Relaxed point defects in Mg3Ta4O12F2 (C2/c)

Each is one defect in a periodic cell, named by the atoms that it adds and removes. Nearby atoms may have rearranged, and its site needn't be the most stable one. Unless it was free, the lattice is the bulk crystal's, which may come from another functional.

Ta in place of one F atom (F15Mg24O96Ta33, charge +3, atomic moments summing to 0.5 μB), loosely relaxed in r2SCAN:
168
Lattice="0 -11.4129 0 0.8795 -5.7065 -10.0979 16.5997 2.8532 0.2392" pbc="T T T"
O 6.607 -10.821 -9.954
O 6.605 -5.117 -9.965
O 11.401 -12.19 -9.933
O 16.09 -12.021 -9.608
O 16.099 -6.297 -9.616
O 16.336 -9.211 -9.513
O 16.315 -3.506 -9.506
O 4.299 -14.986 -9.378
O 4.474 -12.141 -9.363
O 4.272 -9.256 -9.4
O 4.45 -6.418 -9.373
Mg 10.391 -10.407 -9.251
Mg 10.373 -5.166 -9.208
Ta 12.823 -13.298 -9.052
Ta 10.288 -13.684 -9.029
F 8.967 -9.133 -9.043
Ta 12.631 -7.603 -9.042
Mg 0.774 -16.2 -8.832
Mg 0.788 -10.505 -8.836
Ta 15.148 -10.39 -8.824
Ta 15.15 -4.718 -8.836
Ta 3.016 -13.251 -8.6
F 9.109 -11.997 -8.621
Ta 2.989 -7.539 -8.621
Ta 5.53 -10.376 -8.4
F 9.131 -6.339 -8.359
Ta 5.545 -4.736 -8.394
Mg 7.446 -13.288 -8.224
Mg 7.769 -7.724 -8.232
O 13.686 -9.272 -8.06
O 13.647 -3.534 -8.097
O 13.832 -12.041 -7.982
O 13.85 -6.416 -8.047
O 1.819 -12.064 -7.931
O 1.798 -6.353 -7.936
O 2.046 -14.862 -7.82
O 2.023 -9.151 -7.827
O 6.632 -9.229 -7.524
O 11.544 -7.951 -7.478
O 6.704 -3.57 -7.548
O 11.486 -13.598 -7.401
O 6.349 -11.956 -7.403
O 11.203 -10.721 -7.398
O 6.365 -6.329 -7.444
O 11.245 -5.005 -7.386
F 9.043 -13.782 -7.108
O 15.89 -10.798 -7.084
O 15.852 -5.09 -7.082
O 16.104 -7.905 -6.995
O 16.085 -2.181 -6.988
O 4.079 -13.541 -6.858
O 4.036 -7.842 -6.878
O 4.214 -10.685 -6.847
O 4.232 -4.986 -6.843
Mg 10.096 -6.625 -6.622
Mg 10.145 -12.158 -6.486
Ta 12.337 -9.564 -6.516
F 8.753 -8.029 -6.492
Ta 12.369 -3.886 -6.462
Ta 14.918 -12.399 -6.28
Mg 0.565 -12.316 -6.312
Ta 14.906 -6.738 -6.307
Mg 0.555 -6.605 -6.319
Ta 2.779 -9.561 -6.087
Ta 2.789 -3.857 -6.08
Ta 5.297 -6.72 -5.881
F 8.922 -5.159 -5.876
Ta 5.309 -12.396 -5.826
F 8.881 -10.866 -5.84
Mg 7.545 -9.431 -5.714
Mg 7.484 -3.858 -5.705
O 13.448 -2.143 -5.567
O 13.62 -10.686 -5.512
O 13.454 -7.847 -5.539
O 13.617 -5.002 -5.52
O 1.59 -10.755 -5.409
O 1.59 -5.042 -5.411
O 1.825 -13.654 -5.298
O 1.809 -7.951 -5.292
O 6.5 -2.164 -5.09
O 6.387 -7.91 -5.042
O 6.15 -10.789 -4.906
O 11.297 -9.161 -4.947
O 6.144 -5.129 -4.909
O 11.307 -3.456 -4.938
O 11.051 -12.04 -4.778
O 11.035 -6.374 -4.845
O 15.659 -6.306 -4.575
O 15.877 -9.199 -4.462
O 15.885 -3.496 -4.473
O 15.66 -0.589 -4.546
O 4.016 -12.121 -4.295
O 3.84 -9.275 -4.337
O 3.999 -6.423 -4.315
O 3.857 -3.559 -4.343
Mg 9.888 -4.816 -4.162
Mg 9.862 -10.484 -4.086
F 8.559 -3.385 -4.093
Ta 12.133 -7.551 -3.993
Ta 12.16 -1.84 -3.981
F 8.52 -9.082 -3.945
Mg 0.353 -10.501 -3.795
Ta 14.691 -10.386 -3.782
Mg 0.349 -4.798 -3.791
Ta 14.716 -4.693 -3.788
Ta 2.563 -7.552 -3.555
Ta 2.561 -1.842 -3.553
F 8.7 -0.555 -3.36
Ta 5.119 -10.385 -3.332
Mg 7.267 -7.639 -3.302
F 8.686 -6.329 -3.315
Ta 5.102 -4.703 -3.337
Mg 7.356 -1.975 -3.226
O 13.207 -9.301 -3.021
O 13.421 -6.428 -3.002
O 13.273 -3.563 -3.038
O 13.424 -0.718 -2.993
O 1.371 -12.067 -2.879
O 1.374 -6.358 -2.879
O 1.602 -9.163 -2.762
O 1.602 -3.458 -2.78
O 6.255 -9.198 -2.499
O 6.221 -3.525 -2.514
O 11.085 -7.943 -2.399
O 5.951 -6.321 -2.391
O 10.849 -5.008 -2.379
O 11.124 -2.25 -2.419
O 5.944 -0.594 -2.396
O 10.793 -10.732 -2.32
O 15.461 -5.089 -2.045
O 15.42 0.621 -2.031
O 15.686 -7.897 -1.947
O 15.682 -2.192 -1.938
O 3.806 -10.682 -1.789
O 3.635 -7.84 -1.81
O 3.801 -5 -1.781
O 3.624 -2.146 -1.819
Mg 9.73 -6.493 -1.699
Mg 9.686 -0.918 -1.673
Ta 11.923 -9.573 -1.501
Ta 11.959 -3.861 -1.495
F 8.323 -2.291 -1.498
Ta 14.512 -6.695 -1.281
Mg 0.139 -6.606 -1.258
Ta 14.485 -1.016 -1.272
Mg 0.117 -0.9 -1.265
Ta 2.353 -9.571 -1.023
Ta 2.347 -3.863 -1.038
F 8.517 -7.963 -0.929
F 8.545 -5.083 -0.868
Ta 4.903 -6.712 -0.823
Ta 4.898 -1.023 -0.829
F 8.47 0.57 -0.771
Mg 7.028 -9.539 -0.725
Mg 7.136 -3.72 -0.694
O 13.065 -7.875 -0.555
O 13.19 -5.021 -0.466
O 13.068 -2.163 -0.499
O 13.145 0.73 -0.454
O 1.153 -10.755 -0.35
O 1.159 -5.049 -0.352
O 1.367 -2.249 -0.262
O 1.391 -7.954 -0.243
O 6.021 -7.928 0.023
O 5.985 -2.195 0.039
O 10.758 -9.216 0.122
O 10.928 -3.502 0.094
O 10.637 -0.79 0.118

Ta in place of one F atom (F15Mg24O96Ta33, charge +1, atomic moments summing to 0.8 μB), loosely relaxed in r2SCAN:
168
Lattice="0 -11.4129 0 0.8795 -5.7065 -10.0979 16.5997 2.8532 0.2392" pbc="T T T"
O 6.605 -10.81 -9.951
O 6.603 -5.118 -9.957
O 16.104 -12.017 -9.619
O 16.114 -6.316 -9.629
O 16.329 -9.224 -9.507
O 16.338 -3.506 -9.519
O 4.286 -14.994 -9.374
O 4.457 -12.129 -9.359
O 4.277 -9.265 -9.39
O 4.454 -6.433 -9.365
Mg 10.41 -10.467 -9.27
Mg 10.237 -5.101 -9.232
Ta 10.27 -13.692 -8.991
Ta 12.76 -13.37 -9.044
F 8.973 -9.172 -9.034
Ta 12.605 -7.577 -9.05
Ta 15.173 -4.73 -8.854
Ta 15.13 -10.411 -8.824
Mg 17.361 -13.352 -8.6
Ta 3.011 -13.255 -8.597
F 9.09 -11.997 -8.561
Mg 17.367 -7.664 -8.599
Ta 2.994 -7.55 -8.607
Ta 5.539 -10.387 -8.391
F 9.128 -6.398 -8.367
Ta 5.535 -4.749 -8.393
Mg 7.471 -13.342 -8.226
Mg 7.781 -7.757 -8.22
O 13.681 -9.275 -8.075
O 13.858 -6.423 -8.061
O 13.686 -3.595 -8.115
O 13.858 -12.075 -7.997
O 1.816 -12.068 -7.925
O 1.807 -6.358 -7.931
O 2.046 -14.867 -7.816
O 2.037 -9.162 -7.819
O 6.635 -9.242 -7.496
O 11.542 -7.948 -7.479
O 6.648 -3.575 -7.522
O 6.346 -11.983 -7.415
O 11.202 -10.716 -7.409
O 6.367 -6.345 -7.435
O 11.233 -5.023 -7.395
O 11.395 -13.568 -7.289
O 15.899 -10.79 -7.085
O 15.882 -5.096 -7.097
O 16.108 -7.892 -6.989
O 16.101 -2.185 -6.991
F 8.917 -13.721 -6.923
O 4.075 -13.538 -6.851
O 4.052 -7.845 -6.86
O 4.221 -10.687 -6.835
O 4.223 -5.001 -6.834
Mg 10.111 -6.622 -6.639
Mg 10.125 -12.146 -6.482
Ta 12.342 -9.568 -6.532
F 8.752 -8.025 -6.473
Ta 12.34 -3.847 -6.548
Ta 14.911 -12.403 -6.301
Ta 14.895 -6.721 -6.312
Ta 2.789 -9.563 -6.071
Mg 17.144 -9.459 -6.071
Ta 2.792 -3.86 -6.075
Mg 17.139 -3.747 -6.082
Ta 5.323 -6.722 -5.858
F 8.926 -5.157 -5.888
Ta 5.316 -12.397 -5.822
F 8.893 -10.829 -5.822
Mg 7.561 -9.415 -5.675
Mg 7.536 -3.812 -5.727
O 13.463 -7.852 -5.564
O 13.463 -2.135 -5.568
O 13.625 -10.688 -5.529
O 13.626 -4.981 -5.545
O 1.595 -10.754 -5.401
O 1.594 -5.042 -5.402
O 1.828 -13.653 -5.293
O 1.817 -7.948 -5.293
O 6.495 -2.159 -5.065
O 11.304 -9.166 -4.965
O 6.41 -7.891 -4.978
O 6.156 -10.786 -4.897
O 11.038 -6.39 -4.862
O 6.154 -5.105 -4.919
O 11.335 -3.473 -4.915
O 11.055 -12.034 -4.78
O 15.664 -6.302 -4.585
O 15.663 -0.585 -4.559
O 15.88 -9.204 -4.464
O 15.89 -3.496 -4.476
O 4.018 -12.122 -4.295
O 3.855 -9.273 -4.324
O 4.007 -6.417 -4.308
O 3.86 -3.559 -4.337
Mg 9.92 -4.818 -4.182
Mg 9.906 -10.476 -4.067
F 8.568 -3.396 -4.079
Ta 12.145 -7.557 -4
Ta 12.15 -1.862 -4.006
F 8.535 -9.092 -3.918
Mg 0.33 -10.498 -3.801
Ta 14.673 -10.382 -3.786
Ta 14.688 -4.688 -3.813
Ta 2.562 -7.543 -3.553
Mg 16.921 -1.938 -3.559
Ta 2.566 -1.839 -3.549
F 8.726 -0.573 -3.385
Ta 5.143 -10.379 -3.306
F 8.694 -6.302 -3.347
Ta 5.12 -4.699 -3.339
Mg 7.323 -7.662 -3.199
Mg 7.385 -1.979 -3.219
O 13.217 -9.286 -3.051
O 13.428 -6.411 -3.037
O 13.279 -3.552 -3.022
O 13.433 -0.724 -3.012
O 1.377 -12.061 -2.88
O 1.373 -6.353 -2.878
O 1.605 -9.16 -2.768
O 1.601 -3.455 -2.776
O 6.232 -3.523 -2.505
O 6.271 -9.224 -2.438
O 11.083 -7.936 -2.439
O 5.951 -6.315 -2.387
O 10.851 -4.999 -2.386
O 11.126 -2.24 -2.418
O 5.943 -0.611 -2.4
O 10.828 -10.721 -2.316
O 15.455 -5.078 -2.069
O 15.693 -7.893 -1.961
O 15.427 0.619 -2.04
O 15.68 -2.186 -1.938
O 3.809 -10.682 -1.782
O 3.626 -7.833 -1.811
O 3.801 -4.984 -1.787
O 3.625 -2.137 -1.809
Mg 9.741 -6.508 -1.722
Mg 9.711 -0.894 -1.675
Ta 11.955 -3.853 -1.495
F 8.345 -2.3 -1.5
Ta 11.922 -9.529 -1.445
Ta 14.502 -6.696 -1.287
Ta 14.465 -1.009 -1.287
F 8.44 -7.894 -1.099
Ta 2.352 -9.569 -1.027
Ta 2.343 -3.861 -1.034
Mg 16.704 -3.756 -1.028
Mg 16.703 1.96 -1.041
F 8.539 -5.084 -0.878
F 8.427 0.465 -0.872
Ta 4.889 -6.698 -0.822
Ta 4.915 -1.018 -0.819
Mg 7.16 -3.717 -0.69
Mg 7.14 -9.492 -0.612
O 13.073 -7.843 -0.621
O 13.196 -5.005 -0.481
O 13.049 -2.146 -0.502
O 13.177 0.716 -0.464
O 1.158 -10.755 -0.354
O 1.157 -5.051 -0.354
O 1.373 -2.248 -0.253
O 1.389 -7.952 -0.243
O 5.958 -7.919 0.034
O 5.997 -2.2 0.047
O 10.702 -9.209 0.054
O 10.5 -6.53 0.1
O 10.914 -3.491 0.092
O 10.602 -0.747 0.154

Ta in place of one F atom (F15Mg24O96Ta33, charge +5, atomic moments summing to 0.8 μB), loosely relaxed in r2SCAN:
168
Lattice="0 -11.4129 0 0.8795 -5.7065 -10.0979 16.5997 2.8532 0.2392" pbc="T T T"
O 11.425 -12.246 -9.883
O 6.596 -10.795 -9.944
O 6.583 -5.168 -9.936
O 16.095 -12.024 -9.61
O 16.099 -6.299 -9.64
F 9.104 -15.416 -9.534
O 16.351 -9.193 -9.545
O 16.299 -3.503 -9.52
O 4.305 -14.998 -9.373
O 4.464 -12.132 -9.352
O 4.255 -9.254 -9.399
O 4.432 -6.434 -9.37
Ta 10.208 -13.672 -9.171
Mg 10.402 -10.353 -9.236
Ta 12.642 -7.636 -9.075
Mg 10.511 -5.254 -9.087
Ta 12.943 -13.26 -9.046
F 8.957 -9.132 -9.038
Ta 15.164 -4.743 -8.868
Mg 0.798 -16.206 -8.837
Mg 0.812 -10.508 -8.842
Ta 15.185 -10.365 -8.842
Ta 3.017 -13.256 -8.598
F 9.168 -11.97 -8.644
Ta 2.977 -7.554 -8.62
Ta 5.515 -10.362 -8.389
F 9.18 -6.403 -8.385
Ta 5.504 -4.777 -8.364
Mg 7.327 -13.312 -8.168
Mg 7.754 -7.733 -8.227
O 13.697 -9.275 -8.088
O 13.837 -6.426 -8.078
O 13.638 -3.498 -8.132
O 13.859 -12.042 -8.005
O 1.813 -12.072 -7.935
O 1.785 -6.364 -7.944
O 2.046 -14.869 -7.819
O 2.002 -9.158 -7.825
O 11.452 -13.609 -7.582
O 6.616 -9.222 -7.511
O 11.551 -7.965 -7.514
O 6.666 -3.605 -7.526
O 6.34 -11.925 -7.376
O 11.24 -10.722 -7.409
O 6.357 -6.355 -7.428
F 9.047 -13.866 -7.339
O 11.286 -5.052 -7.341
O 15.901 -10.8 -7.094
O 15.83 -5.092 -7.1
O 16.095 -7.922 -7.021
O 16.094 -2.179 -6.999
O 4.08 -13.551 -6.858
O 4.022 -7.861 -6.877
O 4.2 -10.692 -6.836
O 4.211 -5.018 -6.832
Mg 10.077 -6.665 -6.594
Mg 10.166 -12.156 -6.547
Ta 12.352 -9.553 -6.513
F 8.749 -8.054 -6.486
Ta 12.411 -3.896 -6.474
Ta 14.981 -12.383 -6.256
Mg 0.586 -12.311 -6.314
Ta 14.91 -6.751 -6.332
Mg 0.575 -6.619 -6.328
Ta 2.77 -9.567 -6.09
Ta 2.784 -3.864 -6.079
F 8.878 -10.908 -5.852
Ta 5.286 -6.756 -5.868
F 8.931 -5.152 -5.899
Ta 5.29 -12.401 -5.815
Mg 7.535 -9.455 -5.715
Mg 7.45 -3.898 -5.685
O 13.445 -2.13 -5.642
O 13.636 -10.694 -5.523
O 13.445 -7.847 -5.548
O 13.622 -5.008 -5.531
O 1.584 -10.764 -5.41
O 1.584 -5.049 -5.417
O 1.817 -13.661 -5.3
O 1.801 -7.959 -5.286
O 6.501 -2.171 -5.105
O 6.383 -7.938 -5.03
O 11.313 -3.432 -5.004
O 6.151 -10.806 -4.893
O 11.303 -9.165 -4.948
O 6.139 -5.159 -4.902
O 11.044 -12.05 -4.8
O 11.035 -6.378 -4.839
O 15.662 -6.322 -4.599
O 15.872 -9.198 -4.471
O 15.89 -3.495 -4.497
O 15.68 -0.593 -4.529
O 4.016 -12.122 -4.279
O 3.834 -9.281 -4.336
O 3.999 -6.434 -4.305
O 3.856 -3.561 -4.347
Mg 9.896 -4.794 -4.19
Mg 9.843 -10.502 -4.104
F 8.576 -3.358 -4.111
Ta 12.135 -7.548 -3.995
Ta 12.201 -1.835 -4.043
F 8.528 -9.091 -3.948
Mg 0.376 -10.508 -3.798
Ta 14.7 -10.38 -3.782
Mg 0.383 -4.816 -3.789
Ta 14.752 -4.71 -3.81
Ta 2.568 -7.566 -3.554
Ta 2.553 -1.853 -3.556
Ta 5.105 -10.393 -3.342
Mg 7.277 -7.627 -3.31
F 8.692 -6.297 -3.341
Ta 5.1 -4.706 -3.343
F 8.691 -0.544 -3.295
Mg 7.327 -1.968 -3.228
O 13.307 -3.573 -3.083
O 13.182 -9.325 -3.017
O 13.43 -6.444 -2.995
O 13.423 -0.718 -3.013
O 1.367 -12.076 -2.882
O 1.38 -6.367 -2.882
O 1.603 -9.172 -2.756
O 1.595 -3.464 -2.783
O 6.254 -9.196 -2.511
O 6.23 -3.532 -2.523
O 11.178 -2.308 -2.491
O 11.089 -7.95 -2.385
O 5.954 -6.316 -2.381
O 10.899 -5.019 -2.416
O 5.951 -0.589 -2.372
O 10.713 -10.751 -2.273
O 15.485 -5.105 -2.056
O 15.685 -7.919 -1.958
O 15.688 -2.209 -1.96
O 15.411 0.622 -2.033
O 3.814 -10.684 -1.781
O 3.64 -7.842 -1.798
O 3.802 -5.004 -1.776
O 3.615 -2.164 -1.826
Mg 9.819 -1.121 -1.777
Mg 9.753 -6.44 -1.741
Ta 11.905 -9.597 -1.535
Ta 12.021 -3.887 -1.532
F 8.313 -2.265 -1.477
Ta 14.555 -6.684 -1.299
Mg 0.178 -6.613 -1.264
Ta 14.502 -1.032 -1.302
Mg 0.134 -0.907 -1.265
Ta 2.357 -9.578 -1.018
F 8.532 -7.828 -0.988
Ta 2.339 -3.861 -1.039
F 8.609 -5.049 -0.865
Ta 4.872 -6.662 -0.829
Ta 4.878 -1.052 -0.827
Mg 6.721 -9.478 -0.684
Mg 7.129 -3.73 -0.691
O 13.049 -7.876 -0.536
O 13.209 -5.045 -0.463
O 13.077 -2.175 -0.532
O 13.107 0.736 -0.457
O 1.152 -10.763 -0.355
O 1.16 -5.057 -0.358
O 1.35 -2.261 -0.264
O 1.392 -7.964 -0.239
O 10.957 -3.525 0.044
O 5.975 -2.212 0.04
O 10.711 -9.209 0.138
O 6.016 -7.85 0.065
O 10.605 -0.841 0.055

Ta in place of one F atom (F15Mg24O96Ta33, charge -1, atomic moments summing to 0.8 μB), loosely relaxed in r2SCAN:
168
Lattice="0 -11.4129 0 0.8795 -5.7065 -10.0979 16.5997 2.8532 0.2392" pbc="T T T"
O 6.609 -10.807 -9.938
O 6.604 -5.117 -9.948
O 16.16 -6.39 -9.69
O 16.106 -12.026 -9.635
O 16.409 -3.536 -9.552
O 16.33 -9.249 -9.518
O 4.285 -14.996 -9.369
O 4.452 -12.128 -9.352
O 4.285 -9.281 -9.38
O 4.458 -6.443 -9.359
Mg 10.437 -10.502 -9.259
Mg 10.249 -5.105 -9.237
Ta 12.611 -7.58 -9.054
Ta 10.356 -13.722 -9.015
F 8.973 -9.202 -9.012
Ta 12.795 -13.494 -8.929
Ta 15.262 -4.792 -8.903
Ta 15.114 -10.428 -8.831
Mg 17.346 -13.366 -8.623
Ta 3.006 -13.258 -8.599
Mg 17.342 -7.692 -8.607
Ta 3.003 -7.561 -8.597
F 9.109 -12.051 -8.419
Ta 5.549 -10.399 -8.373
F 9.131 -6.42 -8.394
Ta 5.534 -4.751 -8.385
Mg 7.553 -13.39 -8.175
Mg 7.793 -7.766 -8.207
O 13.807 -3.729 -8.206
O 13.676 -9.276 -8.088
O 13.897 -6.454 -8.101
O 13.86 -12.035 -8.003
O 1.816 -12.073 -7.921
O 1.825 -6.359 -7.927
O 2.047 -14.874 -7.82
O 2.051 -9.174 -7.819
O 6.634 -9.242 -7.475
O 11.545 -7.931 -7.489
O 6.619 -3.581 -7.496
O 6.342 -12.006 -7.411
O 11.166 -10.674 -7.384
O 6.367 -6.351 -7.426
O 11.203 -5.003 -7.43
O 11.167 -13.428 -7.235
O 15.912 -10.794 -7.103
O 15.967 -5.14 -7.137
O 16.101 -7.89 -6.983
O 16.094 -2.196 -7.022
O 4.063 -13.537 -6.845
O 4.223 -10.686 -6.826
O 4.063 -7.84 -6.845
O 4.219 -5.003 -6.823
Ta 12.324 -3.683 -6.761
Mg 10.128 -6.56 -6.654
F 8.622 -13.588 -6.502
Mg 9.979 -12.102 -6.456
Ta 12.339 -9.561 -6.535
F 8.743 -7.974 -6.455
Ta 14.895 -12.413 -6.327
Ta 14.883 -6.689 -6.318
Ta 2.788 -9.56 -6.064
Mg 17.117 -9.454 -6.078
Ta 2.786 -3.859 -6.075
Mg 17.12 -3.75 -6.097
F 8.908 -5.128 -5.883
Ta 5.307 -12.396 -5.814
F 8.86 -10.732 -5.786
Ta 5.333 -6.706 -5.841
Mg 7.568 -3.73 -5.702
O 13.63 -10.688 -5.553
Mg 7.547 -9.355 -5.64
O 13.464 -7.847 -5.583
O 13.684 -4.957 -5.601
O 13.457 -2.111 -5.572
O 1.596 -10.751 -5.399
O 1.591 -5.046 -5.409
O 1.828 -13.654 -5.292
O 1.826 -7.945 -5.293
O 11.301 -9.154 -4.97
O 6.406 -2.17 -4.981
O 6.152 -10.778 -4.89
O 6.411 -7.859 -4.929
O 11.032 -6.383 -4.868
O 6.152 -5.085 -4.91
O 11.301 -3.424 -4.94
O 11.017 -11.996 -4.785
O 15.669 -6.312 -4.588
O 15.676 -0.595 -4.593
O 15.892 -9.22 -4.465
O 15.897 -3.5 -4.492
O 4.002 -12.112 -4.29
O 3.859 -9.271 -4.316
O 4.008 -6.41 -4.297
O 3.848 -3.566 -4.327
Mg 9.953 -4.786 -4.205
Mg 9.914 -10.447 -4.056
Ta 12.078 -1.893 -4.071
Ta 12.145 -7.547 -4.021
F 8.536 -3.42 -3.997
F 8.533 -9.071 -3.891
Ta 14.646 -4.681 -3.879
Ta 14.676 -10.408 -3.805
Mg 16.904 -7.642 -3.57
Mg 16.9 -1.948 -3.577
Ta 2.566 -7.543 -3.55
Ta 2.568 -1.845 -3.547
F 8.71 -0.569 -3.383
Ta 5.147 -10.376 -3.293
F 8.713 -6.272 -3.348
Ta 5.123 -4.692 -3.328
Mg 7.381 -1.979 -3.187
O 13.246 -9.279 -3.093
Mg 7.367 -7.65 -3.124
O 13.421 -6.411 -3.045
O 13.272 -3.551 -3.028
O 13.438 -0.736 -3.049
O 1.386 -12.059 -2.885
O 1.38 -6.354 -2.879
O 1.613 -9.162 -2.77
O 1.603 -3.46 -2.77
O 11.11 -7.933 -2.456
O 6.219 -3.521 -2.466
O 6.261 -9.225 -2.414
O 5.952 -6.307 -2.372
O 10.851 -4.994 -2.39
O 11.118 -2.236 -2.418
O 5.942 -0.61 -2.39
O 10.847 -10.725 -2.335
O 15.435 -5.094 -2.102
O 15.461 0.594 -2.077
O 15.702 -7.888 -1.963
O 15.686 -2.208 -1.973
O 3.811 -10.684 -1.773
O 3.632 -7.831 -1.805
O 3.8 -4.983 -1.778
O 3.631 -2.134 -1.805
Mg 9.78 -6.516 -1.714
Mg 9.731 -0.888 -1.686
Ta 11.97 -9.549 -1.469
Ta 11.959 -3.846 -1.505
F 8.343 -2.291 -1.471
F 8.407 -7.899 -1.251
Ta 14.479 -6.706 -1.299
Ta 14.443 -1.036 -1.344
Mg 16.66 -3.776 -1.058
Mg 16.703 1.953 -1.071
Ta 2.355 -9.566 -1.028
Ta 2.338 -3.872 -1.027
F 8.427 0.448 -0.887
Ta 4.896 -6.7 -0.804
F 8.521 -5.112 -0.85
Ta 4.92 -1.02 -0.807
Mg 7.173 -3.723 -0.671
Mg 7.18 -9.472 -0.571
O 13.125 -7.909 -0.592
O 13.195 -5.014 -0.498
O 13.054 -2.169 -0.516
O 13.25 0.66 -0.529
O 1.175 -10.76 -0.357
O 1.162 -5.071 -0.356
O 1.389 -7.954 -0.246
O 1.389 -2.253 -0.248
O 10.746 -9.209 -0.045
O 5.952 -7.909 0.066
O 10.488 -6.522 0.144
O 10.911 -3.491 0.086
O 6.002 -2.201 0.062
O 10.619 -0.745 0.135

Ta in place of one O atom (F16Mg24O95Ta33, charge +1), loosely relaxed in r2SCAN:
168
Lattice="0 -11.4129 0 0.8795 -5.7065 -10.0979 16.5997 2.8532 0.2392" pbc="T T T"
O 6.621 -10.794 -9.971
O 11.474 -12.084 -9.913
O 11.466 -6.378 -9.906
O 16.05 -11.996 -9.634
O 16.079 -6.329 -9.613
O 16.301 -9.217 -9.523
O 16.273 -3.548 -9.532
O 4.486 -12.141 -9.371
O 4.274 -9.307 -9.384
O 4.499 -6.483 -9.345
Mg 10.339 -10.545 -9.194
Mg 10.33 -4.837 -9.19
F 8.993 -14.831 -9.036
Ta 12.558 -13.261 -9.049
F 8.992 -9.139 -9.036
Ta 12.549 -7.557 -9.046
Ta 15.091 -10.384 -8.836
Ta 3.217 -4.881 -8.792
Ta 15.073 -4.733 -8.827
Mg 17.049 -13.381 -8.637
Ta 3.032 -13.224 -8.637
Ta 3.019 -7.701 -8.61
Mg 17.331 -7.692 -8.591
F 9.164 -11.967 -8.401
Ta 5.586 -10.421 -8.373
F 9.134 -6.269 -8.4
Ta 5.896 -4.788 -8.35
Mg 7.852 -13.374 -8.235
Mg 7.847 -7.73 -8.245
O 13.838 -12.127 -8.05
O 13.669 -9.265 -8.062
O 13.838 -6.422 -8.052
O 13.667 -3.577 -8.069
O 1.785 -6.376 -7.985
O 1.749 -12.129 -7.909
O 2.034 -14.902 -7.795
O 1.996 -9.217 -7.793
O 11.53 -13.643 -7.46
O 6.668 -9.237 -7.524
O 11.522 -7.936 -7.457
O 6.705 -3.424 -7.471
O 6.393 -12.017 -7.448
O 11.263 -10.725 -7.389
O 6.434 -6.4 -7.395
O 11.243 -5.022 -7.383
O 15.861 -10.815 -7.103
O 15.862 -5.107 -7.094
O 16.08 -7.908 -6.967
O 4.225 -10.705 -6.858
O 4.064 -7.857 -6.856
O 4.231 -4.977 -6.876
O 16.054 -2.206 -6.95
O 4.059 -13.55 -6.848
Mg 10.127 -12.258 -6.664
Mg 10.097 -6.559 -6.664
F 8.798 -13.661 -6.487
Ta 12.338 -9.548 -6.516
F 8.773 -7.988 -6.503
Ta 12.328 -3.845 -6.519
Ta 14.863 -12.402 -6.288
Ta 14.885 -6.715 -6.296
Ta 2.785 -9.61 -6.058
Mg 17.108 -9.472 -6.066
Mg 17.125 -3.762 -6.088
Ta 5.357 -12.435 -5.87
F 8.944 -10.831 -5.881
F 8.924 -5.116 -5.875
Ta 2.81 -3.812 -5.941
Ta 5.325 -6.745 -5.812
Mg 7.611 -9.431 -5.723
Mg 7.628 -3.676 -5.692
O 13.628 -10.685 -5.524
O 13.449 -7.836 -5.537
O 13.618 -4.979 -5.531
O 13.447 -2.126 -5.534
O 1.588 -10.784 -5.377
O 1.599 -5.046 -5.405
O 1.816 -13.654 -5.259
O 1.811 -7.954 -5.329
O 6.176 -10.802 -4.955
O 6.43 -7.912 -4.982
O 6.442 -2.176 -4.977
O 11.044 -12.073 -4.862
O 11.304 -9.171 -4.932
O 11.025 -6.376 -4.866
O 6.15 -5.098 -4.939
O 11.303 -3.459 -4.932
O 15.64 -6.3 -4.565
O 15.65 -0.589 -4.564
O 15.883 -3.503 -4.458
O 3.853 -9.274 -4.35
O 15.881 -9.21 -4.433
O 4.018 -12.126 -4.326
O 4.012 -6.44 -4.311
O 3.864 -3.564 -4.295
Mg 9.891 -10.546 -4.142
Mg 9.893 -4.835 -4.142
F 8.554 -9.131 -3.988
Ta 12.106 -7.554 -4
F 8.558 -3.423 -3.965
Ta 12.115 -1.842 -3.99
Ta 14.669 -10.388 -3.765
Ta 14.664 -4.675 -3.793
Ta 2.502 -7.574 -3.573
Mg 16.9 -1.932 -3.551
Mg 16.909 -7.627 -3.524
Ta 2.579 -1.784 -3.509
Ta 5.162 -10.388 -3.376
F 8.713 -6.268 -3.359
F 8.723 -0.569 -3.357
Ta 5.165 -4.728 -3.322
Mg 7.405 -7.695 -3.204
Mg 7.401 -1.985 -3.196
O 13.236 -9.265 -3.011
O 13.392 -6.41 -3.016
O 13.232 -3.557 -3.016
O 13.406 -0.709 -3.005
O 1.37 -6.328 -2.891
O 1.374 -12.037 -2.828
O 1.549 -9.134 -2.822
O 1.612 -3.439 -2.783
O 6.247 -9.228 -2.491
O 6.238 -3.536 -2.472
O 11.084 -7.936 -2.412
O 5.973 -6.326 -2.397
O 11.082 -2.225 -2.408
O 5.981 -0.623 -2.441
O 10.818 -10.728 -2.341
O 10.814 -5.02 -2.341
O 15.412 -5.089 -2.052
O 15.428 0.608 -2.032
O 15.647 -7.892 -1.916
O 15.657 -2.188 -1.938
O 3.858 -10.69 -1.832
O 3.661 -7.837 -1.824
O 3.812 -4.995 -1.794
O 3.642 -2.122 -1.808
Mg 9.677 -6.554 -1.623
Mg 9.673 -0.853 -1.619
Ta 11.898 -9.555 -1.47
F 8.337 -7.961 -1.464
Ta 11.895 -3.842 -1.474
F 8.328 -2.264 -1.454
Ta 14.427 -6.701 -1.29
Ta 14.447 -1.014 -1.258
Ta 2.351 -3.889 -1.056
Ta 2.545 -9.418 -1.047
Mg 16.687 -3.754 -1.042
Mg 16.686 1.969 -1.009
Ta 4.959 -0.988 -0.876
Ta 4.95 -6.693 -0.802
F 8.496 -5.127 -0.832
F 8.519 0.593 -0.84
Mg 7.207 -9.398 -0.703
Mg 7.176 -3.709 -0.674
O 13.012 -7.833 -0.496
O 13.166 -4.979 -0.481
O 13.01 -2.133 -0.491
O 13.166 0.702 -0.482
O 1.144 -5.039 -0.352
O 1.125 -10.654 -0.289
O 1.434 -7.845 -0.29
O 1.393 -2.258 -0.271
O 6.007 -2.162 0.038
O 10.866 -9.171 0.113
O 5.999 -7.903 0.059
O 10.861 -3.462 0.114
O 5.83 0.626 0.063
